Relaxed structures: V6RuCo

In V6RuCo, one Co atom in 4 was replaced by Ni, Cu or Ir. All runs used one cell of 32 atoms, in which the atoms and the lattice relaxed.

V6RuCo (Pm-3), relaxed in r2SCAN+rVV10:
{"group": "Pm-3", "cell": {"a": 4.673}, "sites": [["Co", "1a", 0, 0, 0], ["Ru", "1b", 0.5, 0.5, 0.5], ["V", "6g", 0, 0.247, 0.5]]}

V6RuCo (Pm-3), relaxed in HISS:
{"group": "Pm-3", "cell": {"a": 4.639}, "sites": [["Co", "1a", 0, 0, 0], ["Ru", "1b", 0.5, 0.5, 0.5], ["V", "6g", 0, 0.2458, 0.5]]}

V6RuCo (Pm-3), relaxed in HSE06:
{"group": "Pm-3", "cell": {"a": 4.658}, "sites": [["Co", "1a", 0, 0, 0], ["Ru", "1b", 0.5, 0.5, 0.5], ["V", "6g", 0, 0.247, 0.5]]}

Ni substituting for Co in V6RuCo (Pm-3), 1 in 4, relaxed in r2SCAN:
{"group": "Im-3", "cell": {"a": 9.375}, "sites": [["Co", "6b", 0, 0, 0.5], ["Ni", "2a", 0, 0, 0], ["Ru", "8c", 0.25, 0.25, 0.25], ["V", "24g", 0, 0.1237, 0.2517], ["V", "24g", 0, 0.3763, 0.2501]]}

Ni substituting for Co in V6RuCo (Pm-3), 1 in 4, relaxed in PBEsol:
{"group": "Im-3", "cell": {"a": 9.32}, "sites": [["Co", "6b", 0, 0, 0.5], ["Ni", "2a", 0, 0, 0], ["Ru", "8c", 0.25, 0.25, 0.25], ["V", "24g", 0, 0.1237, 0.2516], ["V", "24g", 0, 0.3763, 0.25]]}

Ni substituting for Co in V6RuCo (Pm-3), 1 in 4, relaxed in r2SCAN+rVV10:
{"group": "Im-3", "cell": {"a": 9.352}, "sites": [["Co", "6b", 0, 0, 0.5], ["Ni", "2a", 0, 0, 0], ["Ru", "8c", 0.25, 0.25, 0.25], ["V", "24g", 0, 0.1237, 0.2517], ["V", "24g", 0, 0.3763, 0.2501]]}

Ni substituting for Co in V6RuCo (Pm-3), 1 in 4, relaxed in HISS:
{"group": "Im-3", "cell": {"a": 9.287}, "sites": [["Co", "6b", 0, 0, 0.5], ["Ni", "2a", 0, 0, 0], ["Ru", "8c", 0.25, 0.25, 0.25], ["V", "24g", 0, 0.1227, 0.2525], ["V", "24g", 0, 0.3767, 0.2503]]}

Ni substituting for Co in V6RuCo (Pm-3), 1 in 4, relaxed in HSE06:
{"group": "Im-3", "cell": {"a": 9.323}, "sites": [["Co", "6b", 0, 0, 0.5], ["Ni", "2a", 0, 0, 0], ["Ru", "8c", 0.25, 0.25, 0.25], ["V", "24g", 0, 0.1234, 0.2524], ["V", "24g", 0, 0.3761, 0.2504]]}

Cu substituting for Co in V6RuCo (Pm-3), 1 in 4, relaxed in r2SCAN:
{"group": "Im-3", "cell": {"a": 9.385}, "sites": [["Co", "6b", 0, 0, 0.5], ["Cu", "2a", 0, 0, 0], ["Ru", "8c", 0.25, 0.25, 0.25], ["V", "24g", 0, 0.1242, 0.2537], ["V", "24g", 0, 0.3764, 0.2503]]}

Cu substituting for Co in V6RuCo (Pm-3), 1 in 4, relaxed in PBEsol:
{"group": "Im-3", "cell": {"a": 9.33}, "sites": [["Co", "6b", 0, 0, 0.5], ["Cu", "2a", 0, 0, 0], ["Ru", "8c", 0.25, 0.25, 0.25], ["V", "24g", 0, 0.1243, 0.2536], ["V", "24g", 0, 0.3764, 0.2502]]}

Cu substituting for Co in V6RuCo (Pm-3), 1 in 4, relaxed in r2SCAN+rVV10:
{"group": "Im-3", "cell": {"a": 9.362}, "sites": [["Co", "6b", 0, 0, 0.5], ["Cu", "2a", 0, 0, 0], ["Ru", "8c", 0.25, 0.25, 0.25], ["V", "24g", 0, 0.1242, 0.2536], ["V", "24g", 0, 0.3764, 0.2502]]}

Cu substituting for Co in V6RuCo (Pm-3), 1 in 4, relaxed in HISS:
{"group": "Im-3", "cell": {"a": 9.3}, "sites": [["Co", "6b", 0, 0, 0.5], ["Cu", "2a", 0, 0, 0], ["Ru", "8c", 0.25, 0.25, 0.25], ["V", "24g", 0, 0.1228, 0.2551], ["V", "24g", 0, 0.3766, 0.2507]]}

Cu substituting for Co in V6RuCo (Pm-3), 1 in 4, relaxed in HSE06:
{"group": "Im-3", "cell": {"a": 9.335}, "sites": [["Co", "6b", 0, 0, 0.5], ["Cu", "2a", 0, 0, 0], ["Ru", "8c", 0.25, 0.25, 0.25], ["V", "24g", 0, 0.1237, 0.2549], ["V", "24g", 0, 0.3761, 0.2507]]}

Ir substituting for Co in V6RuCo (Pm-3), 1 in 4, relaxed in r2SCAN:
{"group": "Im-3", "cell": {"a": 9.402}, "sites": [["Co", "6b", 0, 0, 0.5], ["Ir", "2a", 0, 0, 0], ["Ru", "8c", 0.25, 0.25, 0.25], ["V", "24g", 0, 0.1247, 0.2533], ["V", "24g", 0, 0.3766, 0.2501]]}

Ir substituting for Co in V6RuCo (Pm-3), 1 in 4, relaxed in PBEsol:
{"group": "Im-3", "cell": {"a": 9.348}, "sites": [["Co", "6b", 0, 0, 0.5], ["Ir", "2a", 0, 0, 0], ["Ru", "8c", 0.25, 0.25, 0.25], ["V", "24g", 0, 0.1247, 0.2533], ["V", "24g", 0, 0.3766, 0.2501]]}

Ir substituting for Co in V6RuCo (Pm-3), 1 in 4, relaxed in r2SCAN+rVV10:
{"group": "Im-3", "cell": {"a": 9.379}, "sites": [["Co", "6b", 0, 0, 0.5], ["Ir", "2a", 0, 0, 0], ["Ru", "8c", 0.25, 0.25, 0.25], ["V", "24g", 0, 0.1246, 0.2533], ["V", "24g", 0, 0.3767, 0.2501]]}

Ir substituting for Co in V6RuCo (Pm-3), 1 in 4, relaxed in HISS:
{"group": "Im-3", "cell": {"a": 9.312}, "sites": [["Co", "6b", 0, 0, 0.5], ["Ir", "2a", 0, 0, 0], ["Ru", "8c", 0.25, 0.25, 0.25], ["V", "24g", 0, 0.1241, 0.2535], ["V", "24g", 0, 0.377, 0.2504]]}

Ir substituting for Co in V6RuCo (Pm-3), 1 in 4, relaxed in HSE06:
{"group": "Im-3", "cell": {"a": 9.349}, "sites": [["Co", "6b", 0, 0, 0.5], ["Ir", "2a", 0, 0, 0], ["Ru", "8c", 0.25, 0.25, 0.25], ["V", "24g", 0, 0.1246, 0.2533], ["V", "24g", 0, 0.3765, 0.2503]]}
